Relaxed structures from a DFT study of Mn on Si's site in SiC (P63mc)

They can include metastable forms and reference structures, such as a clean host or a free molecule. Learned potentials proposed many of the starting structures, and made any amorphous part.

A periodic cell (C200MnSi199, net moment 3 μB), relaxed in DD-r2SCAN (15.1% exact exchange):
400
Lattice="15.3472 0 0 -7.6736 13.2911 0 0 0 20.0951" pbc="T T T"
Si 6.138 0 -0.001
Si 9.208 0 -0.001
Si 7.673 2.659 -0.001
Si 6.139 5.317 -0.001
Si 9.207 5.317 -0.001
Si -4.605 7.975 -0.001
Si 4.604 7.975 -0.001
Si 7.673 7.975 -0.001
Si -6.14 10.633 -0.001
Si -3.07 10.633 -0.001
Si -0.001 10.633 -0.001
Si 3.069 10.633 -0.001
Si 6.138 10.633 -0.001
C 6.138 0 1.883
C 9.208 0 1.883
C 1.535 2.658 1.877
C 4.606 2.66 1.879
C 7.673 2.659 1.883
C 10.74 2.66 1.879
C 13.811 2.658 1.877
C -0.001 5.318 1.877
C 3.071 5.318 1.879
C 6.139 5.317 1.883
C 9.207 5.317 1.883
C 12.275 5.318 1.879
C -4.605 7.975 1.883
C -1.537 7.977 1.879
C 1.536 7.977 1.879
C 4.604 7.975 1.883
C 7.673 7.975 1.884
C -6.14 10.633 1.883
C -3.07 10.633 1.883
C -0.001 10.633 1.883
C 3.069 10.633 1.883
C 6.138 10.633 1.883
C -4.604 13.289 1.879
C 4.603 13.289 1.879
C 7.673 13.289 1.879
Si -0.001 1.77 2.501
Si 3.072 1.77 2.501
Si 6.139 1.773 2.51
Si 9.207 1.773 2.51
Si 12.273 1.77 2.501
Si -1.538 4.432 2.501
Si 1.536 4.432 2.501
Si 4.604 4.431 2.51
Si 7.673 4.431 2.512
Si 10.742 4.431 2.509
Si -3.07 7.089 2.509
Si -0.001 7.093 2.501
Si 3.069 7.089 2.51
Si 6.138 7.089 2.512
Si 9.208 7.089 2.512
Si -4.605 9.747 2.512
Si -1.535 9.747 2.51
Si 1.534 9.747 2.51
Si 4.604 9.747 2.512
Si 7.673 9.747 2.512
Si -6.139 12.405 2.51
Si -3.07 12.405 2.51
Si -0.001 12.405 2.512
Si 3.069 12.405 2.51
Si 6.138 12.405 2.509
C -0.001 1.769 4.388
C 3.075 1.769 4.386
C 6.139 1.773 4.401
C 9.207 1.773 4.401
C 12.271 1.769 4.385
C -1.538 4.432 4.388
C 1.537 4.432 4.388
C 4.603 4.431 4.401
C 7.673 4.431 4.402
C 10.743 4.431 4.401
C -3.07 7.089 4.401
C -0.001 7.096 4.385
C 3.069 7.089 4.401
C 6.138 7.089 4.402
C 9.208 7.089 4.402
C -4.605 9.747 4.402
C -1.536 9.748 4.401
C 1.534 9.747 4.401
C 4.604 9.747 4.402
C 7.673 9.747 4.402
C -6.14 12.406 4.401
C -3.07 12.405 4.401
C -0.001 12.405 4.402
C 3.069 12.405 4.401
C 6.138 12.406 4.401
Si -0.001 0.001 5.02
Si 3.069 0.002 5.019
Si 6.138 0.001 5.023
Si 9.208 0.001 5.023
Si 12.277 0.002 5.018
Si 1.535 2.658 4.994
Si 4.602 2.658 5.019
Si 7.673 2.659 5.022
Si 10.744 2.658 5.018
Si 13.811 2.658 4.994
Si -3.069 5.316 5.02
Si -0.001 5.318 4.994
Si 3.068 5.316 5.02
Si 6.138 5.317 5.023
Si 9.208 5.317 5.023
Si -4.605 7.975 5.023
Si -1.534 7.974 5.019
Si 1.533 7.974 5.019
Si 4.603 7.975 5.023
Si 7.673 7.975 5.023
Si -6.139 10.633 5.023
Si -3.07 10.633 5.022
Si -0.001 10.633 5.023
Si 3.069 10.633 5.022
Si 6.138 10.633 5.023
C 3.071 -0.001 6.906
C 6.138 0.001 6.907
C 9.208 0.001 6.907
C 12.275 -0.001 6.905
C 1.585 2.629 6.856
C 13.761 2.63 6.855
C 4.606 2.658 6.906
C 7.673 2.658 6.907
C 10.74 2.658 6.905
C 3.072 5.318 6.907
C 6.139 5.317 6.908
C 9.207 5.317 6.908
C 12.274 5.319 6.907
C -0.001 5.375 6.855
C -4.605 7.975 6.908
C -1.535 7.978 6.905
C 1.534 7.977 6.906
C 4.604 7.975 6.908
C 7.673 7.975 6.908
C -6.14 10.633 6.908
C -3.069 10.634 6.907
C -0.001 10.633 6.907
C 3.068 10.634 6.907
C 6.138 10.632 6.908
C 7.673 13.288 6.907
Si 1.53 0.878 7.544
Si 4.604 0.886 7.538
Si 7.673 0.886 7.536
Si 10.742 0.886 7.538
Si 13.816 0.878 7.544
Si 6.14 3.547 7.538
Si 9.206 3.547 7.538
Si 3.074 3.552 7.544
Si 12.272 3.552 7.544
Si -1.545 6.204 7.544
Si 1.543 6.203 7.544
Si 4.606 6.204 7.537
Si 7.673 6.203 7.537
Si 10.74 6.204 7.537
Si -3.072 8.861 7.538
Si -0.001 8.862 7.538
Si 3.071 8.861 7.538
Si 6.139 8.861 7.537
Si 9.207 8.861 7.537
Si -4.606 11.517 7.538
Si -1.535 11.52 7.536
Si 1.534 11.52 7.536
Si 4.604 11.517 7.538
Si 7.673 11.516 7.537
Mn -0.001 3.545 7.55
C 1.534 0.888 9.431
C 4.604 0.887 9.427
C 7.673 0.886 9.426
C 10.743 0.887 9.427
C 13.812 0.889 9.431
C 3.067 3.544 9.431
C 6.138 3.545 9.427
C 9.208 3.545 9.427
C 12.279 3.544 9.431
C -1.534 6.202 9.431
C 1.533 6.202 9.431
C 4.603 6.203 9.427
C 7.673 6.203 9.427
C 10.743 6.203 9.427
C -3.07 8.861 9.427
C -0.001 8.861 9.427
C 3.069 8.861 9.427
C 6.138 8.861 9.427
C 9.208 8.861 9.427
C -4.605 11.52 9.427
C -1.535 11.519 9.426
C 1.534 11.519 9.426
C 4.604 11.52 9.427
C 7.673 11.52 9.427
C 0 3.545 9.545
Si 6.138 0 10.048
Si 9.208 0 10.048
Si 12.278 0.001 10.05
Si 7.673 2.658 10.048
Si 10.744 2.658 10.05
Si 6.138 5.317 10.048
Si 9.208 5.317 10.048
Si -4.605 7.975 10.048
Si -1.535 7.974 10.05
Si 4.603 7.975 10.048
Si 7.673 7.975 10.048
Si -6.14 10.634 10.048
Si -3.07 10.633 10.048
Si -0.001 10.633 10.048
Si 3.069 10.633 10.048
Si 6.138 10.634 10.048
Si -0.001 0.002 10.052
Si 3.069 0.001 10.05
Si -1.53 2.662 10.07
Si 1.529 2.662 10.07
Si 4.603 2.658 10.05
Si -3.068 5.316 10.051
Si 0 5.311 10.07
Si 3.067 5.316 10.052
Si 1.534 7.974 10.05
C -0.001 0.001 11.935
C 3.07 0 11.934
C 6.139 0 11.932
C 9.208 0 11.932
C 12.276 0 11.934
C 4.605 2.658 11.934
C 7.673 2.659 11.932
C 10.741 2.658 11.934
C -3.07 5.317 11.935
C 3.069 5.317 11.935
C 6.138 5.317 11.932
C 9.208 5.317 11.932
C -4.605 7.975 11.932
C -1.535 7.976 11.934
C 1.534 7.977 11.934
C 4.603 7.975 11.932
C 7.673 7.975 11.932
C -6.139 10.633 11.932
C -3.07 10.633 11.932
C -0.001 10.634 11.932
C 3.069 10.633 11.932
C 6.138 10.633 11.932
C 1.545 2.652 11.954
C 13.801 2.653 11.954
C 0 5.329 11.954
Si 0 1.773 12.568
Si 3.073 1.77 12.571
Si 6.139 1.773 12.561
Si 9.207 1.773 12.561
Si 12.273 1.77 12.57
Si -1.535 4.43 12.568
Si 1.534 4.43 12.568
Si 4.604 4.43 12.562
Si 7.673 4.431 12.56
Si 10.743 4.43 12.562
Si -3.069 7.089 12.562
Si -0.001 7.094 12.571
Si 3.068 7.089 12.562
Si 6.138 7.089 12.56
Si 9.208 7.089 12.56
Si -4.605 9.747 12.56
Si -1.536 9.748 12.561
Si 1.535 9.748 12.561
Si 4.604 9.747 12.56
Si 7.673 9.747 12.56
Si -6.139 12.406 12.562
Si -3.07 12.405 12.561
Si -0.001 12.405 12.56
Si 3.069 12.405 12.561
Si 6.138 12.406 12.562
C -0.001 1.772 14.457
C 3.073 1.77 14.458
C 6.139 1.772 14.451
C 9.207 1.772 14.451
C 12.273 1.77 14.458
C -1.536 4.431 14.457
C 1.535 4.431 14.457
C 4.604 4.43 14.452
C 7.673 4.431 14.45
C 10.742 4.43 14.452
C -3.07 7.089 14.452
C -0.001 7.094 14.458
C 3.069 7.089 14.452
C 6.138 7.089 14.45
C 9.208 7.089 14.45
C -4.605 9.747 14.45
C -1.535 9.748 14.451
C 1.534 9.748 14.451
C 4.604 9.747 14.45
C 7.673 9.747 14.45
C -6.139 12.405 14.452
C -3.069 12.405 14.451
C -0.001 12.405 14.45
C 3.068 12.405 14.451
C 6.138 12.405 14.452
Si -0.001 0 15.073
Si 3.07 -0.001 15.074
Si 6.139 0 15.071
Si 9.207 0 15.071
Si 12.276 -0.001 15.074
Si 1.536 2.658 15.073
Si 4.605 2.658 15.074
Si 7.673 2.658 15.071
Si 10.741 2.658 15.074
Si 13.811 2.658 15.074
Si -3.07 5.317 15.073
Si -0.001 5.318 15.073
Si 3.069 5.317 15.073
Si 6.138 5.317 15.071
Si 9.208 5.317 15.071
Si -4.605 7.975 15.071
Si -1.536 7.977 15.074
Si 1.535 7.977 15.074
Si 4.604 7.975 15.071
Si 7.673 7.975 15.071
Si -6.139 10.633 15.071
Si -3.07 10.633 15.071
Si -0.001 10.634 15.071
Si 3.069 10.633 15.071
Si 6.138 10.633 15.071
C -0.001 -0.001 16.956
C 3.069 -0.001 16.957
C 6.139 0 16.955
C 9.208 0 16.955
C 12.277 -0.001 16.957
C -1.536 2.658 16.957
C 1.535 2.658 16.957
C 4.605 2.659 16.957
C 7.673 2.659 16.955
C 10.741 2.659 16.957
C -3.071 5.317 16.956
C -0.001 5.318 16.957
C 3.07 5.317 16.956
C 6.139 5.317 16.955
C 9.207 5.317 16.955
C -4.605 7.975 16.955
C -1.536 7.976 16.957
C 1.535 7.976 16.957
C 4.604 7.975 16.955
C 7.673 7.975 16.955
C -6.139 10.633 16.955
C -3.07 10.633 16.955
C -0.001 10.634 16.955
C 3.069 10.633 16.955
C 6.138 10.633 16.955
Si 1.534 0.886 17.583
Si 4.604 0.886 17.583
Si 7.673 0.887 17.583
Si 10.742 0.886 17.583
Si 13.812 0.886 17.583
Si -0.001 3.545 17.582
Si 3.07 3.545 17.583
Si 6.139 3.545 17.583
Si 9.207 3.545 17.583
Si 12.277 3.545 17.583
Si -1.536 6.203 17.583
Si 1.535 6.203 17.583
Si 4.604 6.203 17.583
Si 7.673 6.203 17.583
Si 10.742 6.203 17.583
Si -3.071 8.862 17.583
Si -0.001 8.862 17.583
Si 3.07 8.862 17.583
Si 6.139 8.861 17.583
Si 9.208 8.861 17.583
Si -4.605 11.518 17.583
Si -1.535 11.519 17.583
Si 1.534 11.519 17.583
Si 4.604 11.518 17.583
Si 7.673 11.518 17.583
C 1.534 0.885 19.472
C 4.604 0.886 19.473
C 7.673 0.887 19.474
C 10.742 0.886 19.473
C 13.812 0.885 19.472
C -0.001 3.545 19.471
C 3.07 3.545 19.472
C 6.139 3.546 19.473
C 9.207 3.546 19.473
C 12.276 3.545 19.472
C -1.536 6.204 19.472
C 1.535 6.204 19.472
C 4.605 6.204 19.473
C 7.673 6.203 19.474
C 10.741 6.204 19.473
C -3.071 8.862 19.473
C -0.001 8.862 19.473
C 3.07 8.862 19.473
C 6.139 8.861 19.474
C 9.207 8.861 19.474
C -4.605 11.518 19.473
C -1.535 11.519 19.474
C 1.534 11.519 19.474
C 4.604 11.518 19.473
C 7.673 11.518 19.473
Si -0.001 -0.001 20.091
Si 3.069 -0.001 20.091
Si 12.277 -0.001 20.091
Si -1.536 2.658 20.09
Si 1.535 2.658 20.09
Si 4.605 2.659 20.091
Si 10.741 2.659 20.091
Si -3.071 5.318 20.091
Si -0.001 5.317 20.09
Si 3.07 5.318 20.091
Si -1.537 7.976 20.091
Si 1.535 7.976 20.091

A periodic cell (C200MnSi199, charge -1, net moment 4 μB), relaxed in DD-r2SCAN (15.1% exact exchange):
400
Lattice="15.3472 0 0 -7.6736 13.2911 0 0 0 20.0951" pbc="T T T"
Si 0.001 0 0
Si 3.069 0 0
Si 6.138 0 0
Si 9.208 0.001 -0.001
Si 12.278 0.001 -0.001
Si -1.535 2.658 0
Si 1.535 2.658 0
Si 4.603 2.658 0
Si 7.673 2.658 0
Si 10.743 2.659 0
Si -3.07 5.317 0
Si -0.001 5.316 -0.001
Si 3.069 5.316 -0.001
Si 6.139 5.316 -0.001
Si 9.208 5.317 0
Si -4.604 7.975 0
Si -1.535 7.975 -0.001
Si 1.534 7.975 -0.001
Si 4.604 7.975 -0.001
Si 7.674 7.975 -0.001
Si -6.139 10.634 0
Si -3.07 10.634 0
Si 0 10.633 -0.001
Si 3.069 10.633 -0.001
Si 6.139 10.633 -0.001
C 0 0 1.884
C 3.069 0 1.884
C 6.138 0 1.884
C 9.208 0 1.882
C 12.277 0 1.882
C -1.535 2.658 1.883
C 1.535 2.658 1.884
C 4.603 2.658 1.884
C 7.673 2.658 1.883
C 10.743 2.658 1.884
C -3.07 5.317 1.884
C -0.001 5.317 1.882
C 3.069 5.317 1.882
C 6.139 5.317 1.882
C 9.208 5.317 1.884
C -4.604 7.975 1.883
C -1.535 7.975 1.882
C 1.534 7.975 1.882
C 4.604 7.975 1.882
C 7.673 7.975 1.882
C -6.139 10.634 1.884
C -3.07 10.634 1.884
C 0 10.633 1.882
C 3.069 10.633 1.882
C 6.138 10.633 1.882
Si 0 1.772 2.514
Si 3.069 1.771 2.518
Si 6.138 1.772 2.514
Si 9.208 1.772 2.514
Si 12.278 1.772 2.514
Si -1.535 4.43 2.514
Si 1.535 4.431 2.512
Si 4.604 4.431 2.512
Si 7.673 4.43 2.514
Si 10.743 4.431 2.514
Si -3.07 7.089 2.514
Si 0 7.089 2.512
Si 3.069 7.089 2.512
Si 6.139 7.089 2.512
Si 9.208 7.089 2.514
Si -4.604 9.747 2.514
Si -1.535 9.747 2.512
Si 1.534 9.747 2.512
Si 4.604 9.747 2.512
Si 7.673 9.747 2.512
Si -6.138 12.406 2.518
Si -3.071 12.406 2.518
Si 0 12.405 2.512
Si 3.069 12.405 2.512
Si 6.139 12.405 2.512
C -0.001 1.773 4.402
C 3.069 1.771 4.407
C 6.139 1.773 4.402
C 9.208 1.772 4.402
C 12.278 1.772 4.402
C -1.535 4.43 4.402
C 1.535 4.432 4.399
C 4.604 4.432 4.399
C 7.673 4.43 4.402
C 10.743 4.431 4.403
C -3.07 7.089 4.402
C 0 7.089 4.4
C 3.069 7.089 4.4
C 6.138 7.089 4.4
C 9.208 7.089 4.402
C -4.604 9.747 4.402
C -1.534 9.746 4.399
C 1.535 9.747 4.4
C 4.603 9.747 4.4
C 7.672 9.746 4.399
C -6.138 12.406 4.407
C -3.071 12.406 4.407
C 0.001 12.404 4.399
C 3.069 12.405 4.4
C 6.137 12.404 4.399
Si 3.069 0 5.048
Si 6.14 -0.001 5.026
Si 9.208 -0.001 5.024
Si 12.277 -0.001 5.024
Si 15.345 -0.001 5.026
Si -1.534 2.658 5.027
Si 1.535 2.66 5.026
Si 4.604 2.66 5.026
Si 7.672 2.658 5.027
Si 10.743 2.658 5.026
Si -3.069 5.317 5.026
Si 0.001 5.317 5.024
Si 3.069 5.317 5.024
Si 6.138 5.317 5.024
Si 9.207 5.317 5.026
Si -4.604 7.976 5.027
Si -1.534 7.975 5.024
Si 1.535 7.975 5.024
Si 4.604 7.975 5.024
Si 7.672 7.975 5.024
Si -3.068 10.632 5.026
Si 0 10.633 5.024
Si 3.069 10.633 5.024
Si 6.138 10.633 5.024
Si 9.206 10.632 5.026
C 3.069 0 6.94
C 9.21 -0.001 6.905
C 12.275 -0.001 6.905
C -1.535 2.658 6.909
C 1.533 2.666 6.9
C 4.605 2.666 6.901
C 7.673 2.658 6.909
C 10.743 2.658 6.908
C -3.07 5.317 6.908
C 0 5.319 6.905
C 3.069 5.319 6.906
C 6.139 5.319 6.905
C 9.208 5.317 6.908
C -4.605 7.975 6.909
C -1.533 7.974 6.905
C 1.535 7.975 6.906
C 4.603 7.975 6.906
C 7.671 7.974 6.905
C -3.064 10.628 6.901
C 0.001 10.632 6.906
C 3.069 10.632 6.906
C 6.137 10.632 6.906
C 9.202 10.628 6.9
C -1.528 13.289 6.901
C 7.666 13.288 6.9
Si 7.676 0.884 7.542
Si 10.743 0.884 7.537
Si 13.81 0.884 7.542
Si 0.001 3.548 7.542
Si 3.069 3.543 7.537
Si 6.138 3.548 7.542
Si 9.207 3.544 7.538
Si 12.278 3.544 7.538
Si -1.534 6.204 7.537
Si 1.535 6.203 7.536
Si 4.604 6.203 7.536
Si 7.672 6.204 7.537
Si 10.743 6.204 7.538
Si -3.066 8.86 7.542
Si 0 8.861 7.536
Si 3.069 8.861 7.536
Si 6.138 8.861 7.536
Si 9.204 8.86 7.542
Si -1.536 11.52 7.538
Si 1.534 11.519 7.536
Si 4.604 11.519 7.536
Si 7.674 11.52 7.537
Si 1.514 0.898 7.555
Si 4.624 0.898 7.555
Si -4.605 11.496 7.555
C 7.705 0.884 9.429
C 10.743 0.886 9.426
C 13.781 0.884 9.429
C 1.395 0.967 9.394
C 4.743 0.967 9.395
C 3.069 3.548 9.424
C 9.211 3.546 9.427
C 12.275 3.546 9.427
C -0.014 3.573 9.429
C 6.152 3.573 9.429
C -1.535 6.203 9.426
C 1.535 6.206 9.426
C 4.604 6.206 9.426
C 7.673 6.203 9.426
C 10.743 6.2 9.427
C -3.052 8.835 9.429
C 9.19 8.835 9.429
C 0.003 8.86 9.426
C 3.069 8.861 9.426
C 6.136 8.859 9.426
C -4.605 11.359 9.395
C -1.532 11.517 9.425
C 1.537 11.517 9.426
C 4.601 11.517 9.426
C 7.67 11.517 9.424
Mn 3.069 0 10.007
Si 6.15 0.012 10.038
Si 9.217 0 10.047
Si 12.269 0 10.047
Si 15.335 0.012 10.037
Si -1.535 2.658 10.043
Si 1.519 2.663 10.037
Si 4.62 2.663 10.038
Si 7.673 2.659 10.043
Si 10.743 2.658 10.045
Si -3.069 5.317 10.045
Si -0.005 5.324 10.047
Si 3.069 5.313 10.044
Si 6.143 5.324 10.047
Si 9.208 5.317 10.045
Si -4.605 7.975 10.043
Si -1.531 7.967 10.047
Si 1.535 7.975 10.046
Si 4.603 7.975 10.046
Si 7.669 7.967 10.047
Si -3.074 10.617 10.038
Si -0.003 10.635 10.044
Si 3.069 10.632 10.046
Si 6.141 10.635 10.044
Si 9.212 10.617 10.038
C 6.147 0 11.931
C 15.339 0 11.93
C -1.535 2.659 11.931
C 1.531 2.666 11.93
C 4.608 2.666 11.93
C 7.674 2.659 11.931
C 10.743 2.658 11.931
C -3.069 5.317 11.931
C -0.001 5.32 11.934
C 3.069 5.318 11.932
C 6.139 5.321 11.934
C 9.208 5.317 11.931
C -4.604 7.974 11.931
C -1.532 7.973 11.934
C 1.535 7.975 11.932
C 4.603 7.975 11.932
C 7.67 7.973 11.934
C -3.065 10.626 11.93
C 0.001 10.632 11.932
C 3.069 10.632 11.932
C 6.137 10.632 11.932
C 9.204 10.626 11.93
C 1.538 13.29 11.934
C 4.6 13.29 11.934
C 3.07 0 12.004
Si 3.069 1.78 12.548
Si -6.145 12.401 12.548
Si -3.063 12.401 12.548
Si 0.002 1.771 12.554
Si 6.136 1.771 12.554
Si 9.207 1.772 12.557
Si 12.278 1.772 12.557
Si -1.534 4.43 12.557
Si 1.534 4.43 12.557
Si 4.605 4.431 12.557
Si 7.672 4.43 12.557
Si 10.743 4.431 12.557
Si -3.069 7.09 12.557
Si 0 7.089 12.561
Si 3.069 7.088 12.558
Si 6.138 7.089 12.561
Si 9.208 7.09 12.557
Si -4.604 9.75 12.554
Si -1.535 9.746 12.557
Si 1.534 9.747 12.558
Si 4.604 9.747 12.558
Si 7.674 9.746 12.557
Si 0 12.406 12.557
Si 3.069 12.405 12.561
Si 6.138 12.406 12.557
C 0 1.772 14.45
C 6.139 1.772 14.45
C 9.208 1.772 14.45
C 12.277 1.772 14.45
C -1.535 4.431 14.45
C 7.673 4.431 14.45
C 10.743 4.431 14.449
C -3.069 7.089 14.45
C 9.208 7.089 14.45
C -4.604 9.747 14.45
C 3.069 1.778 14.451
C 1.534 4.433 14.451
C 4.604 4.433 14.451
C 0 7.089 14.452
C 3.069 7.089 14.451
C 6.138 7.089 14.452
C -1.533 9.746 14.451
C 1.535 9.747 14.451
C 4.603 9.747 14.451
C 7.672 9.746 14.451
C -6.144 12.402 14.451
C -3.064 12.402 14.451
C 0.002 12.404 14.451
C 3.069 12.404 14.452
C 6.137 12.404 14.451
Si -0.001 -0.001 15.068
Si 3.069 0 15.059
Si 6.139 -0.001 15.068
Si 9.208 0 15.07
Si 12.278 0 15.069
Si -1.534 2.658 15.068
Si 1.535 2.659 15.068
Si 4.603 2.659 15.068
Si 7.672 2.658 15.068
Si 10.743 2.658 15.069
Si -3.069 5.317 15.069
Si 0 5.317 15.069
Si 3.069 5.317 15.069
Si 6.138 5.317 15.07
Si 9.208 5.317 15.069
Si -4.604 7.976 15.068
Si -1.535 7.975 15.07
Si 1.535 7.975 15.07
Si 4.604 7.975 15.07
Si 7.673 7.975 15.069
Si -6.14 10.633 15.068
Si -3.069 10.633 15.068
Si 0 10.633 15.069
Si 3.069 10.633 15.07
Si 6.139 10.633 15.069
C -0.001 0 16.955
C 3.069 0 16.951
C 6.139 0 16.955
C 9.208 0.001 16.956
C 12.277 0.001 16.955
C -1.535 2.658 16.955
C 1.534 2.659 16.955
C 4.604 2.659 16.955
C 7.673 2.658 16.955
C 10.743 2.659 16.955
C -3.07 5.317 16.955
C -0.001 5.316 16.955
C 3.069 5.317 16.955
C 6.139 5.317 16.955
C 9.208 5.317 16.955
C -4.604 7.975 16.955
C -1.535 7.975 16.956
C 1.535 7.975 16.955
C 4.604 7.975 16.955
C 7.674 7.975 16.955
C -6.139 10.632 16.955
C -3.07 10.632 16.955
C 0 10.633 16.955
C 3.069 10.633 16.955
C 6.139 10.633 16.955
Si 1.535 0.886 17.581
Si 4.603 0.886 17.581
Si 7.673 0.886 17.583
Si 10.743 0.886 17.583
Si 13.813 0.886 17.583
Si 0 3.544 17.583
Si 3.069 3.544 17.582
Si 6.138 3.544 17.583
Si 9.208 3.544 17.582
Si 12.278 3.544 17.582
Si -1.535 6.203 17.583
Si 1.534 6.202 17.583
Si 4.604 6.202 17.583
Si 7.674 6.203 17.583
Si 10.743 6.203 17.582
Si -3.07 8.861 17.583
Si -0.001 8.861 17.583
Si 3.069 8.861 17.583
Si 6.139 8.861 17.583
Si 9.208 8.861 17.583
Si -4.604 11.52 17.581
Si -1.536 11.519 17.582
Si 1.534 11.519 17.583
Si 4.604 11.519 17.583
Si 7.674 11.519 17.582
C 1.535 0.886 19.473
C 4.604 0.886 19.473
C 7.673 0.886 19.474
C 10.743 0.887 19.473
C 13.812 0.886 19.474
C 0 3.544 19.474
C 3.069 3.544 19.473
C 6.139 3.544 19.474
C 9.208 3.545 19.473
C 12.277 3.545 19.473
C -1.535 6.203 19.473
C 1.534 6.203 19.473
C 4.604 6.203 19.473
C 7.674 6.203 19.473
C 10.743 6.203 19.473
C -3.07 8.861 19.474
C 0 8.861 19.473
C 3.069 8.861 19.473
C 6.139 8.861 19.473
C 9.208 8.861 19.474
C -4.604 11.52 19.473
C -1.535 11.519 19.473
C 1.535 11.519 19.473
C 4.604 11.519 19.473
C 7.673 11.519 19.473
